Relaxed structures from a DFT study of N on As's site next to a vacancy of As in GaAs (F-43m)

They can include metastable forms, forms that only their symmetry keeps from distorting, and reference structures, such as a clean host or a free molecule. Many lattices were held, and may come from another functional. Learned potentials proposed many of the starting structures, and made any amorphous part.

A supercell with the defect (106 As, 108 Ga and 1 N atoms, net moment 1 μB), relaxed in HSE06:
215
Lattice="0 0 -17.0037 17.0042 0 0 0 -17.0043 0" pbc="T T T"
Ga 2.866 -14.151 -16.976
Ga 2.845 -8.501 -16.988
Ga 0.061 -5.691 -16.976
Ga 8.485 -2.827 -16.998
Ga 14.201 -2.786 -16.994
Ga 5.655 -0.018 -16.986
As 15.772 -1.353 -15.778
As 4.266 -7.014 -15.664
As 7.012 -4.258 -15.666
As 1.528 -4.222 -15.705
As 4.227 -1.511 -15.69
As 1.43 -15.613 -15.649
As 7.081 -15.597 -15.585
As 12.768 -15.595 -15.603
As 9.919 -12.76 -15.591
As 15.596 -12.75 -15.595
As 4.268 -12.727 -15.569
As 1.421 -9.918 -15.583
As 7.092 -9.906 -15.589
As 12.755 -9.917 -15.591
As 9.924 -7.067 -15.595
As 15.599 -7.083 -15.587
As 12.778 -4.229 -15.596
As 9.917 -1.419 -15.587
Ga 0.067 -2.81 -14.284
Ga 14.271 -0.013 -14.272
Ga 0.011 -14.196 -14.206
Ga 5.67 -14.177 -14.169
Ga 11.344 -14.18 -14.173
Ga 2.842 -11.324 -14.158
Ga 8.504 -11.337 -14.17
Ga 14.175 -11.337 -14.173
Ga 0.008 -8.501 -14.166
Ga 5.672 -8.454 -14.212
Ga 11.338 -8.494 -14.175
Ga 2.842 -5.659 -14.204
Ga 8.459 -5.66 -14.218
Ga 14.188 -5.653 -14.176
Ga 5.659 -2.834 -14.201
Ga 11.345 -2.829 -14.175
Ga 2.837 -0.049 -14.249
Ga 8.5 -0.004 -14.169
As 4.242 -15.622 -12.792
As 9.921 -15.592 -12.752
As 15.604 -15.597 -12.774
As 1.424 -12.769 -12.77
As 12.756 -12.756 -12.756
As 4.261 -9.884 -12.766
As 9.921 -9.916 -12.755
As 15.591 -9.919 -12.752
As 1.43 -7.074 -12.766
As 7.082 -7.07 -12.758
As 12.762 -7.072 -12.763
As 4.253 -4.25 -12.768
As 9.897 -4.247 -12.782
As 15.637 -4.218 -12.815
As 1.431 -1.425 -12.783
As 7.076 -1.426 -12.765
As 12.805 -1.404 -12.807
As 7.085 -12.756 -12.749
Ga 2.84 -14.191 -11.351
Ga 11.328 -5.66 -11.351
Ga 0.013 -5.646 -11.363
Ga 14.195 -2.83 -11.37
Ga 0.017 -0.011 -11.353
Ga 11.357 -0.008 -11.355
Ga 8.498 -14.179 -11.327
Ga 14.177 -14.182 -11.348
Ga 0.008 -11.346 -11.34
Ga 5.664 -11.331 -11.338
Ga 11.337 -11.338 -11.338
Ga 2.839 -8.488 -11.331
Ga 8.499 -8.498 -11.34
Ga 14.175 -8.494 -11.338
Ga 5.663 -5.657 -11.334
Ga 2.84 -2.834 -11.348
Ga 8.495 -2.834 -11.34
Ga 5.658 -0.01 -11.347
As 1.422 -15.597 -9.919
As 7.068 -15.601 -9.913
As 12.756 -15.592 -9.921
As 4.248 -12.767 -9.911
As 9.916 -12.755 -9.918
As 15.591 -12.762 -9.923
As 1.426 -9.922 -9.914
As 7.081 -9.917 -9.916
As 12.755 -9.916 -9.923
As 4.25 -7.069 -9.904
As 9.918 -7.079 -9.921
As 15.6 -7.063 -9.934
As 1.423 -4.243 -9.921
As 7.077 -4.241 -9.908
As 12.761 -4.239 -9.933
As 4.248 -1.42 -9.916
As 9.909 -1.414 -9.916
As 15.597 -1.419 -9.925
Ga 0.006 -14.174 -8.499
Ga 5.652 -14.201 -8.472
Ga 11.328 -14.179 -8.502
Ga 2.834 -11.342 -8.478
Ga 8.494 -11.343 -8.497
Ga 14.17 -11.339 -8.509
Ga 0.005 -8.487 -8.508
Ga 5.663 -8.501 -8.493
Ga 11.335 -8.501 -8.505
Ga 8.498 -5.664 -8.498
Ga 14.183 -5.66 -8.5
Ga 2.841 -5.641 -8.484
Ga 0.009 -2.83 -8.497
Ga 5.655 -2.833 -8.48
Ga 11.322 -2.838 -8.498
Ga 2.834 -0.008 -8.489
Ga 8.464 -0.014 -8.47
Ga 14.177 -0.004 -8.504
As 9.902 -15.596 -7.078
As 15.587 -15.588 -7.08
As 1.421 -12.775 -7.059
As 7.072 -12.765 -7.076
As 12.746 -12.754 -7.089
As 4.245 -9.9 -7.054
As 9.916 -9.921 -7.085
As 15.589 -9.908 -7.099
As 1.432 -7.073 -7.07
As 7.083 -7.084 -7.081
As 12.754 -7.074 -7.089
As 15.618 -4.252 -7.057
As 9.886 -4.239 -7.058
As 1.416 -1.42 -7.065
As 12.748 -1.416 -7.084
As 4.238 -15.632 -7.025
As 4.242 -4.23 -7.041
As 7.015 -1.412 -7.012
Ga 0.029 -16.973 -5.657
Ga 8.473 -14.195 -5.652
Ga 14.167 -14.162 -5.669
Ga 0.004 -11.32 -5.677
Ga 5.657 -11.347 -5.656
Ga 11.326 -11.344 -5.664
Ga 8.498 -8.506 -5.666
Ga 14.168 -8.501 -5.673
Ga 5.679 -5.668 -5.652
Ga 11.326 -5.665 -5.671
Ga 14.16 -2.846 -5.676
Ga 11.321 -0.006 -5.66
Ga 2.821 -14.212 -5.615
Ga 2.84 -8.461 -5.616
Ga 0.037 -5.673 -5.618
Ga 2.839 -2.79 -5.606
Ga 8.442 -2.834 -5.617
Ga 5.551 -0.074 -5.498
As 12.747 -15.588 -4.254
As 15.576 -12.72 -4.267
As 7.083 -9.93 -4.25
As 12.744 -9.912 -4.251
As 9.913 -7.081 -4.252
As 15.577 -1.384 -4.257
As 1.421 -15.637 -4.162
As 7.048 -15.616 -4.22
As 4.239 -12.765 -4.234
As 9.902 -12.768 -4.246
As 1.429 -9.913 -4.243
As 15.597 -7.088 -4.241
As 4.265 -7.023 -4.182
As 12.749 -4.251 -4.247
As 7.006 -4.246 -4.173
As 9.9 -1.425 -4.239
As 1.539 -4.277 -4.148
As 4.058 -1.46 -3.955
Ga 16.833 -3.024 -3.008
Ga 16.983 -14.146 -2.868
Ga 14.16 -16.978 -2.81
Ga 5.608 -14.222 -2.81
Ga 11.318 -14.187 -2.827
Ga 8.482 -11.356 -2.824
Ga 2.834 -11.339 -2.815
Ga 14.176 -11.313 -2.832
Ga 0.058 -8.46 -2.829
Ga 5.682 -8.503 -2.835
Ga 11.322 -8.501 -2.834
Ga 8.489 -5.668 -2.837
Ga 14.163 -5.679 -2.841
Ga 11.326 -2.836 -2.826
Ga 8.435 -0.065 -2.815
Ga 3.105 -5.506 -2.587
Ga 5.437 -3.071 -2.621
Ga 2.423 -0.142 -2.392
As 4.178 -15.648 -1.385
As 9.883 -15.622 -1.422
As 15.617 -15.579 -1.436
As 1.419 -12.764 -1.415
As 7.055 -12.783 -1.413
As 12.754 -12.753 -1.422
As 4.256 -9.915 -1.415
As 9.89 -9.908 -1.413
As 15.619 -9.89 -1.421
As 12.751 -7.086 -1.412
As 1.511 -7.025 -1.413
As 7.039 -7.037 -1.423
N 4.335 -4.347 -1.443
As 15.591 -4.278 -1.37
As 9.907 -4.248 -1.414
As 6.99 -1.507 -1.409
As 12.752 -1.417 -1.419
Ga 3.101 -3.08 -0.362
Ga 0.333 -0.03 -0.379
Ga 5.5 -5.498 -0.222
Ga 8.494 -14.182 0.001
Ga 14.186 -14.174 -0.005
Ga 0.015 -11.335 -0.008
Ga 5.675 -11.328 0.001
Ga 11.328 -11.331 -0.004
Ga 8.476 -8.461 0.001
Ga 14.183 -8.5 0
Ga 11.345 -5.645 -0.004
Ga 11.329 -0.002 -0.003
